Relaxed crystal structures

Eu2NiRhI (P-6m2), relaxed in r2SCAN+rVV10:
{"group": "P-6m2", "cell": {"a": 4.157, "c": 8.624}, "sites": [["Eu", "2g", 0, 0, 0.2175], ["Ni", "1c", "1/3", "2/3", 0], ["Rh", "1e", "2/3", "1/3", 0], ["I", "1d", "1/3", "2/3", 0.5]]}

Y2Ni2I (P-6m2), relaxed in r2SCAN+rVV10:
{"group": "P-6m2", "cell": {"a": 3.965, "c": 8.344}, "sites": [["Y", "2g", 0, 0, 0.2096], ["Ni", "1c", "1/3", "2/3", 0], ["Ni", "1e", "2/3", "1/3", 0], ["I", "1d", "1/3", "2/3", 0.5]]}

Th2Ni2I (P-6m2), relaxed in r2SCAN+rVV10:
{"group": "P-6m2", "cell": {"a": 4.097, "c": 8.646}, "sites": [["Th", "2g", 0, 0, 0.1954], ["Ni", "1c", "1/3", "2/3", 0], ["Ni", "1e", "2/3", "1/3", 0], ["I", "1d", "1/3", "2/3", 0.5]]}

Y3Ni4I (P-6m2), relaxed in r2SCAN+rVV10:
{"group": "P-6m2", "cell": {"a": 3.951, "c": 12.187}, "sites": [["Y", "1a", 0, 0, 0], ["Y", "2g", 0, 0, 0.3001], ["Ni", "2h", "1/3", "2/3", 0.1599], ["Ni", "2i", "2/3", "1/3", 0.1618], ["I", "1d", "1/3", "2/3", 0.5]]}

Th3Ni4I (P-6m2), relaxed in r2SCAN+rVV10:
{"group": "P-6m2", "cell": {"a": 4.086, "c": 12.5}, "sites": [["Th", "1a", 0, 0, 0], ["Th", "2g", 0, 0, 0.2866], ["Ni", "2h", "1/3", "2/3", 0.1603], ["Ni", "2i", "2/3", "1/3", 0.1633], ["I", "1d", "1/3", "2/3", 0.5]]}

Y3Ni2Rh2I (P-6m2), relaxed in r2SCAN+rVV10:
{"group": "P-6m2", "cell": {"a": 4.096, "c": 12.019}, "sites": [["Y", "1a", 0, 0, 0], ["Y", "2g", 0, 0, 0.2983], ["Ni", "2h", "1/3", "2/3", 0.1583], ["Rh", "2i", "2/3", "1/3", 0.1592], ["I", "1d", "1/3", "2/3", 0.5]]}

Y4Ni4I (P-3m1), relaxed in r2SCAN+rVV10:
{"group": "P-3m1", "cell": {"a": 3.94, "c": 15.277}, "sites": [["Y", "2d", "1/3", "2/3", 0.1053], ["Y", "2d", "1/3", "2/3", 0.3383], ["Ni", "2c", 0, 0, 0.2249], ["Ni", "2d", "2/3", "1/3", 0.2268], ["I", "1b", 0, 0, 0.5]]}

Y4Ni4I (Immm), relaxed in r2SCAN+rVV10:
{"group": "Immm", "cell": {"a": 3.72, "b": 3.953, "c": 25.873}, "sites": [["Y", "4i", 0, 0, 0.4126], ["Y", "4j", 0.5, 0, 0.2032], ["Ni", "4i", 0, 0, 0.1204], ["Ni", "4j", 0.5, 0, 0.3268], ["I", "2a", 0, 0, 0]]}

La3Ni4I (P-6m2), relaxed in r2SCAN+rVV10:
{"group": "P-6m2", "cell": {"a": 4.069, "c": 12.876}, "sites": [["La", "1a", 0, 0, 0], ["La", "2g", 0, 0, 0.3001], ["Ni", "2h", "1/3", "2/3", 0.1621], ["Ni", "2i", "2/3", "1/3", 0.1614], ["I", "1d", "1/3", "2/3", 0.5]]}

Y2NiRhI (P-6m2), relaxed in r2SCAN+rVV10:
{"group": "P-6m2", "cell": {"a": 4.046, "c": 8.387}, "sites": [["Y", "2g", 0, 0, 0.2146], ["Ni", "1c", "1/3", "2/3", 0], ["Rh", "1e", "2/3", "1/3", 0], ["I", "1d", "1/3", "2/3", 0.5]]}

Y2Ni2I (R-3m), relaxed in r2SCAN+rVV10:
{"group": "R-3m", "cell": {"a": 3.993, "c": 24.986}, "sites": [["Y", "6c", 0, 0, 0.0686], ["Ni", "6c", 0, 0, 0.3313], ["I", "3b", 0, 0, 0.5]]}

Y2Ni2I (P-3m1), relaxed in r2SCAN+rVV10:
{"group": "P-3m1", "cell": {"a": 4.008, "c": 17.733}, "sites": [["Y", "2d", "1/3", "2/3", 0.0852], ["Y", "2d", "1/3", "2/3", 0.2817], ["Ni", "2c", 0, 0, 0.1817], ["Ni", "2d", "2/3", "1/3", 0.1766], ["I", "2d", "2/3", "1/3", 0.4011]]}
